Relaxed structures from a DFT study of H on O's site in a stack of amorphous Al2O3 between Mo(110) electrodes with 6.2 more O per nm²

They can include metastable forms and reference structures, such as a clean host or a free molecule. Learned potentials proposed many of the starting structures, and made any amorphous part.

A periodic cell (Al66HMo80O112), relaxed in HSE06:
259
Lattice="10.3305 0 0 -0.961 10.8722 0 -0.2995 -0.2662 28.168" pbc="T T T"
Mo 1.601 2.467 0.049
Mo 0.954 7.804 0.03
Mo 4.241 1.707 0.146
Mo 9.383 2.958 0.061
Mo 6.5 3.829 0.055
Mo 4.092 4.521 0.051
Mo 1.038 5.298 0.139
Mo 8.788 5.856 0.052
Mo 3.433 9.933 0.119
Mo 6.877 1.16 0.158
Mo 3.577 7.245 0.225
Mo 0.818 10.64 0.154
Mo 2.935 0.734 2.23
Mo 7.928 2.031 2.241
Mo 2.673 3.454 2.201
Mo 7.676 4.811 2.21
Mo 2.411 6.161 2.243
Mo 7.445 7.54 2.202
Mo 4.822 8.184 2.222
Mo -0.452 9.588 2.159
Mo 7.254 10.192 2.164
Mo 0.282 1.414 2.277
Mo 5.307 2.742 2.282
Mo -0.012 4.096 2.263
Mo 5.056 5.454 2.276
Mo -0.235 6.903 2.253
Mo 2.138 8.891 2.297
Mo 4.603 10.839 2.274
Mo 9.397 0.395 4.427
Mo 3.882 4.466 4.448
Mo 6.278 6.514 4.423
Mo 0.983 7.89 4.423
Mo 8.653 8.575 4.45
Mo 6.8 1.074 4.476
Mo 4.135 1.74 4.482
Mo 1.483 2.428 4.455
Mo 9.161 3.142 4.463
Mo 6.536 3.767 4.47
Mo 1.22 5.185 4.467
Mo 8.909 5.84 4.477
Mo 3.628 7.197 4.46
Mo 6.033 9.239 4.471
Mo 3.416 9.902 4.466
Mo 0.739 10.584 4.474
Mo 2.682 3.438 6.645
Mo 5.056 5.457 6.623
Mo 2.413 6.151 6.641
Mo 7.475 7.587 6.611
Mo -0.465 9.61 6.636
Mo 2.96 0.701 6.715
Mo 0.278 1.446 6.664
Mo 7.97 2.053 6.697
Mo 5.363 2.713 6.691
Mo 0.008 4.134 6.696
Mo 7.692 4.83 6.676
Mo -0.262 6.887 6.716
Mo 4.844 8.164 6.693
Mo 2.186 8.858 6.712
Mo 7.219 10.266 6.722
Mo 5.603 -0.039 6.782
Mo 8.792 5.979 8.73
Mo 9.664 0.537 8.839
Mo 4.174 1.664 8.849
Mo 3.878 4.293 8.837
Mo 1.319 5.158 8.822
Mo 6.098 6.269 8.757
Mo 0.962 8.026 8.788
Mo 1.57 2.414 8.881
Mo 9.201 3.361 8.88
Mo 6.629 3.61 8.898
Mo 6.02 8.822 8.913
Mo 8.681 8.847 8.884
Mo 3.511 9.751 8.949
Mo 0.914 10.585 8.866
Mo 3.549 7.142 9.024
Mo 6.839 1.173 9.118
O 7.492 7.382 9.999
O -0.326 5.016 10.09
O 7.238 10.254 10.085
O 5.023 0.38 10.221
O -0.065 2.191 10.24
O 2.275 3.919 10.213
O 4.58 5.734 10.195
O 1.707 6.695 10.184
O 2.623 1.37 10.367
O 4.509 8.506 10.489
O 6.512 4.193 10.938
Al 0.211 6.495 11.318
O 7.321 1.439 11.407
Al 3.743 0.312 11.562
Al 2.804 2.976 11.619
Al 5.252 5.141 11.75
Al 8.21 -0.043 11.809
Al 7.592 7.217 11.761
Al -0.047 2.152 12.015
Al 7.33 3.065 11.994
O 8.908 6.168 12.128
O 0.436 8.147 12.081
O 9.912 0.423 12.211
O 4.097 1.934 12.235
O 5.912 6.769 12.259
Al 4.611 8.13 12.34
O 8.04 8.876 12.273
O 1.326 10.398 12.311
Al -0.373 9.754 12.392
O 9.017 3.324 12.527
O 3.707 4.476 12.543
O 3.721 9.882 12.599
O 0.877 5.47 12.651
O 3.09 7.252 12.691
O 1.466 2.686 12.838
Al 2.005 8.755 12.759
O 6.138 3.761 13.309
Al 9.588 4.875 13.32
Al 2.51 5.662 13.26
O 6.6 10.52 13.512
Al 4.728 2.644 13.678
Al 7.804 9.31 13.997
Al 4.808 10.451 14.024
O 5.093 8.574 14.113
O -0.789 9.594 14.233
O 5.67 1.35 14.358
O 8.21 5.342 14.422
O 1.742 8.614 14.49
Al 1.776 3.173 14.689
O 0.114 4.064 14.79
O 3.432 2.461 14.901
Al 6.86 4.276 14.862
O 2.301 5.047 14.941
O 7.465 7.976 15.055
O 8.047 3.007 15.428
Al 0.18 8.7 15.435
O -0.154 6.928 15.472
O 3.708 10.457 15.53
O 5.989 5.906 15.647
Al 8.423 6.587 15.596
Al 5.68 7.744 15.578
Al 2.843 9.017 15.78
Al 4.677 1.391 15.953
Al 0.859 5.526 16.039
O 5.633 3.451 16.099
O 1.003 2.308 16.208
Al 9.655 3.153 16.248
O 3.969 7.776 16.331
O 1.405 9.221 16.778
Al 7.161 2.584 16.9
O 9.241 9.112 16.984
O 6.174 1.106 17.087
Al 5.781 4.955 17.147
O 6.324 9.044 17.072
O -0.371 4.701 17.154
O 8.072 6.627 17.326
O 1.854 6.296 17.435
O 3.485 1.317 17.467
O 8.803 2.091 17.595
Al 1.754 1.69 17.661
Al 7.828 8.339 17.685
O 7.237 4.195 17.788
Al 3.531 6.936 17.777
Al 5.694 10.481 17.934
H 3.907 4.222 18.037
Al 0.254 9.541 18.008
O 5.18 6.297 18.2
Al 8.732 5.192 18.5
O 1.147 0.301 18.588
O 4.19 9.905 18.637
Al 4.162 0.48 18.878
O 1.68 2.909 18.988
Al 1.139 6.77 19.057
O 7.565 0.317 19.312
Al 8.496 1.931 19.335
Al 2.981 4.047 19.349
O 2.932 7.644 19.294
O 0.317 8.472 19.377
O -0.5 6.302 19.512
O 7.556 8.128 19.469
Al 6.251 6.777 19.625
O 9.284 3.729 19.725
O 7.458 5.591 19.874
O 2.131 10.355 19.907
O 5.106 1.346 20.005
O 2.136 5.474 19.986
O 7.159 2.722 20.29
Al 0.449 3 20.261
Al 3.345 9.128 20.252
O -0.324 1.368 20.352
Al 9.184 7.852 20.39
Al 1.45 -0.072 20.463
Al 6.488 0.394 20.821
O 3.788 3.465 20.771
O 4.935 6.662 20.776
Al 7.736 4.27 20.96
Al 3.173 6.543 20.996
Al 5.456 2.786 21.087
O 4.731 9.671 21.222
O -0.837 9.774 21.26
O 2.596 8.083 21.707
O 1.987 0.828 21.836
O 1.099 3.557 21.839
Al 9.496 0.454 21.874
O 6.105 4.393 21.867
O 6.924 10.543 21.938
O 6.068 1.53 22.233
O 9.035 7.506 22.183
Al 2.883 3.786 22.334
O 8.858 4.695 22.296
O 3.447 5.483 22.42
O 8.923 2.102 22.463
Al 5.307 5.91 22.48
Al 5.856 9.209 22.525
O 6.21 7.496 22.738
Al -0.37 3.464 22.879
Al -1.014 9.121 23.153
Al 2.961 0.86 23.256
Al 7.389 1.944 23.275
O 3.663 2.533 23.282
Al 8.891 6.121 23.314
Al 2.18 8.505 23.38
O -0.096 0.088 23.475
O 2.795 10.143 23.701
O 0.478 8.508 23.882
O 5.34 9.26 24.228
O 7.093 3.311 24.335
O -0.003 5.741 24.303
O 7.893 8.986 24.337
O 0.127 2.983 24.45
O 5.113 5.869 24.359
O 7.571 6.129 24.457
O 7.393 0.86 24.643
O 2.49 7.27 24.62
Al 6.584 7.685 24.607
Al 0.451 1.213 24.784
O 2.179 1.278 24.801
O 2.542 4.299 24.834
Al 4.082 10.256 25.008
Al 6.422 4.791 25.109
Al 3.461 5.839 25.11
Al 3.53 2.641 25.212
Al 0.665 7.222 25.247
O 4.831 1.124 25.314
Al 7.463 10.471 25.308
Al 0.809 4.423 25.397
Al 6.285 2.141 25.524
O 5.104 3.556 25.739
O 9.871 0.37 26.011
O 1.196 5.936 26.458
O 6.564 7.756 26.486
O -0.394 8.044 26.486
O 4.101 9.451 26.55
O 4.044 5.881 26.808
O 0.31 3.49 26.901
O 6.992 5.005 26.858
O 7.279 2.334 26.979
O 2.944 2.664 26.995
O 6.721 10.431 26.969
Mo 8.361 7.917 27.917
Mo 5.847 6.389 28.007
Mo 5.647 8.942 28.021
Mo 9.345 0.298 28.105

A periodic cell (Al66Mo80O113), relaxed in HSE06:
259
Lattice="10.3305 0 0 -0.961 10.8722 0 -0.2995 -0.2662 28.168" pbc="T T T"
Mo 1.62 2.442 0.045
Mo 6.516 3.808 0.029
Mo 0.976 7.783 0.032
Mo 4.26 1.673 0.131
Mo 9.406 2.944 0.059
Mo 1.045 5.275 0.135
Mo 8.816 5.832 0.06
Mo 3.456 9.902 0.106
Mo 0.833 10.609 0.145
Mo 6.907 1.138 0.15
Mo 3.609 7.232 0.218
Mo 2.958 0.702 2.22
Mo 7.947 2.006 2.233
Mo 2.696 3.419 2.187
Mo 7.699 4.789 2.209
Mo 2.439 6.123 2.231
Mo 7.463 7.514 2.199
Mo 4.843 8.157 2.22
Mo -0.433 9.564 2.155
Mo 7.275 10.163 2.16
Mo 0.303 1.389 2.273
Mo 5.328 2.72 2.263
Mo 0.006 4.068 2.264
Mo 5.075 5.418 2.255
Mo -0.212 6.877 2.255
Mo 2.157 8.859 2.295
Mo 4.624 10.81 2.267
Mo 9.414 0.366 4.42
Mo 3.905 4.434 4.436
Mo 6.3 6.482 4.422
Mo 1.007 7.848 4.413
Mo 6.82 1.042 4.472
Mo 4.154 1.705 4.472
Mo 1.503 2.397 4.45
Mo 9.181 3.111 4.462
Mo 6.552 3.732 4.464
Mo 1.246 5.149 4.464
Mo 8.926 5.801 4.476
Mo 3.651 7.16 4.459
Mo 8.674 8.542 4.45
Mo 6.055 9.207 4.466
Mo 3.437 9.867 4.465
Mo 0.759 10.547 4.464
Mo 2.697 3.399 6.647
Mo 5.074 5.416 6.626
Mo 2.433 6.108 6.646
Mo 7.49 7.546 6.609
Mo -0.448 9.557 6.608
Mo 2.975 0.662 6.706
Mo 0.293 1.405 6.656
Mo 7.986 2.015 6.699
Mo 5.381 2.678 6.681
Mo 0.028 4.091 6.7
Mo 7.709 4.794 6.676
Mo -0.239 6.841 6.715
Mo 4.866 8.124 6.694
Mo 2.209 8.819 6.715
Mo 7.239 10.229 6.722
Mo 4.662 10.792 6.78
Mo 8.81 5.936 8.736
Mo 9.687 0.477 8.842
Mo 4.199 1.618 8.843
Mo 3.899 4.256 8.836
Mo 1.336 5.114 8.837
Mo 6.116 6.23 8.775
Mo 0.976 7.975 8.784
Mo 0.882 10.546 8.847
Mo 1.583 2.361 8.88
Mo 9.216 3.32 8.88
Mo 6.63 3.568 8.902
Mo 6.024 8.784 8.92
Mo 8.716 8.784 8.881
Mo 3.546 9.7 8.947
Mo 3.565 7.101 9.037
Mo 6.84 1.136 9.135
O 7.492 7.383 10.003
O -0.312 4.97 10.086
O 7.221 10.251 10.084
O 5.006 0.341 10.238
O 2.629 1.111 10.18
O -0.053 2.151 10.242
O 2.301 3.843 10.232
O 4.59 5.688 10.208
O 1.714 6.66 10.197
O 4.512 8.477 10.497
O 6.491 4.165 10.933
Al 0.223 6.514 11.349
O 7.301 1.425 11.406
Al 3.699 0.347 11.575
Al 8.185 -0.067 11.829
Al 2.73 3.221 11.801
Al 5.266 5.134 11.797
Al 7.587 7.222 11.776
Al -0.087 2.147 12.022
Al 7.295 3.047 12.02
O 8.911 6.172 12.11
O 0.437 8.176 12.093
O 9.884 0.42 12.22
O 3.988 2.032 12.157
O 5.907 6.771 12.261
O 8.016 8.88 12.287
O 1.293 10.439 12.348
Al 4.596 8.128 12.373
O 8.982 3.324 12.512
Al -0.397 9.765 12.454
O 3.662 4.583 12.602
O 3.683 9.892 12.605
O 0.872 5.471 12.668
O 3.058 7.29 12.712
Al 1.999 8.805 12.809
O 1.398 2.714 12.863
O 6.072 3.777 13.297
Al 9.552 4.87 13.339
Al 2.463 5.752 13.364
O 6.562 10.501 13.521
Al 4.681 2.625 13.666
Al 7.753 9.285 14.032
O 5.058 8.553 14.139
Al 4.77 10.419 14.061
O 5.611 1.324 14.296
O -0.836 9.592 14.26
O 8.145 5.341 14.394
O 1.726 8.631 14.53
Al 1.722 3.199 14.748
O 0.059 4.046 14.782
O 3.374 2.471 14.859
Al 6.77 4.301 14.905
O 2.232 5.073 14.997
O 7.409 7.929 15.05
O 7.989 3.04 15.439
O -0.193 6.939 15.423
Al 0.154 8.713 15.47
O 5.902 5.835 15.648
Al 8.398 6.568 15.586
Al 5.621 7.694 15.643
O 3.699 10.455 15.566
Al 2.832 9.003 15.855
Al 4.693 1.445 15.964
O 5.563 3.368 16.087
Al 0.809 5.584 16.103
O 0.969 2.319 16.231
Al 9.606 3.167 16.25
O 3.905 7.7 16.346
O 1.369 9.285 16.792
Al 7.112 2.627 16.923
O 6.35 9.113 17.012
O 9.226 9.117 16.997
O 6.176 1.112 17.086
O -0.433 4.717 17.142
Al 5.583 4.948 17.225
O 8.103 6.644 17.312
O 1.724 6.404 17.439
O 3.491 1.358 17.467
O 8.769 2.133 17.598
Al 1.758 1.712 17.674
Al 7.794 8.339 17.676
O 7.121 4.228 17.805
Al 3.577 6.694 17.778
O 3.872 4.816 17.919
Al 5.716 10.497 17.915
Al 0.22 9.579 18.02
O 5.433 6.629 18.112
Al 8.689 5.247 18.49
O 1.163 0.332 18.631
O 4.216 9.911 18.612
Al 4.189 0.49 18.851
O 1.695 2.979 18.942
Al 1.142 6.832 19.074
O 7.571 0.332 19.31
Al 8.486 1.951 19.332
Al 2.977 4.166 19.258
O 2.968 7.584 19.281
O -0.515 6.394 19.482
O 7.582 8.196 19.477
O 0.333 8.585 19.455
Al 6.28 6.852 19.626
O 9.279 3.799 19.712
O 7.476 5.651 19.908
O 2.198 10.346 19.893
O 5.13 1.359 19.979
O 2.059 5.488 20.036
Al 0.45 3.046 20.203
Al 3.406 9.099 20.171
O 9.962 1.438 20.349
O 7.176 2.748 20.293
Al 9.174 7.887 20.394
Al 1.518 -0.194 20.469
O 3.812 3.506 20.663
Al 6.49 0.394 20.807
O 4.944 6.643 20.769
Al 7.757 4.302 20.95
Al 5.475 2.807 21.037
Al 3.17 6.548 20.98
O 4.758 9.654 21.19
O -0.857 9.798 21.294
O 2.613 8.091 21.7
O 2.005 0.759 21.833
O 1.109 3.525 21.808
Al 9.498 0.484 21.855
O 6.121 4.389 21.866
O 6.921 10.563 21.949
O 6.043 1.538 22.215
Al 2.9 3.78 22.214
O 9.051 7.524 22.198
O 8.88 4.705 22.309
O 3.446 5.471 22.413
O 8.906 2.109 22.493
Al 5.313 5.901 22.453
Al 5.864 9.208 22.504
O 6.219 7.494 22.742
Al -0.353 3.453 22.846
Al -0.999 9.148 23.148
Al 2.978 0.869 23.241
Al 7.357 1.95 23.262
O 3.638 2.57 23.258
Al 8.912 6.135 23.316
Al 2.201 8.521 23.363
O -0.116 0.118 23.488
O 2.823 10.158 23.703
O 0.499 8.544 23.89
O 5.362 9.264 24.22
O 7.034 3.31 24.34
O 0.012 5.779 24.331
O 5.121 5.835 24.344
O 0.143 3.018 24.437
O 7.921 8.996 24.35
O 7.588 6.138 24.466
O 7.37 0.865 24.646
O 2.502 7.284 24.622
Al 6.614 7.705 24.594
Al 0.458 1.245 24.768
O 2.187 1.292 24.789
O 2.557 4.312 24.918
Al 4.115 10.282 24.986
Al 6.438 4.809 25.113
Al 3.479 5.85 25.084
Al 3.511 2.654 25.204
Al 0.682 7.257 25.247
O 4.823 1.154 25.307
Al 7.488 10.498 25.281
Al 0.813 4.447 25.397
Al 6.287 2.146 25.538
O 5.114 3.569 25.867
O 9.878 0.415 26.011
O 1.192 5.973 26.497
O 6.583 7.749 26.487
O -0.374 8.076 26.504
O 4.135 9.496 26.546
O 4.068 5.904 26.79
O 0.332 3.48 26.896
O 7.038 5.003 26.861
O 7.315 2.318 26.975
O 2.946 2.631 27.001
O 6.757 10.418 26.959
Mo 8.391 7.915 27.922
Mo 5.878 6.389 28
Mo 5.674 8.937 28.011
Mo 9.37 0.284 28.092
Mo 3.845 4.246 28.142
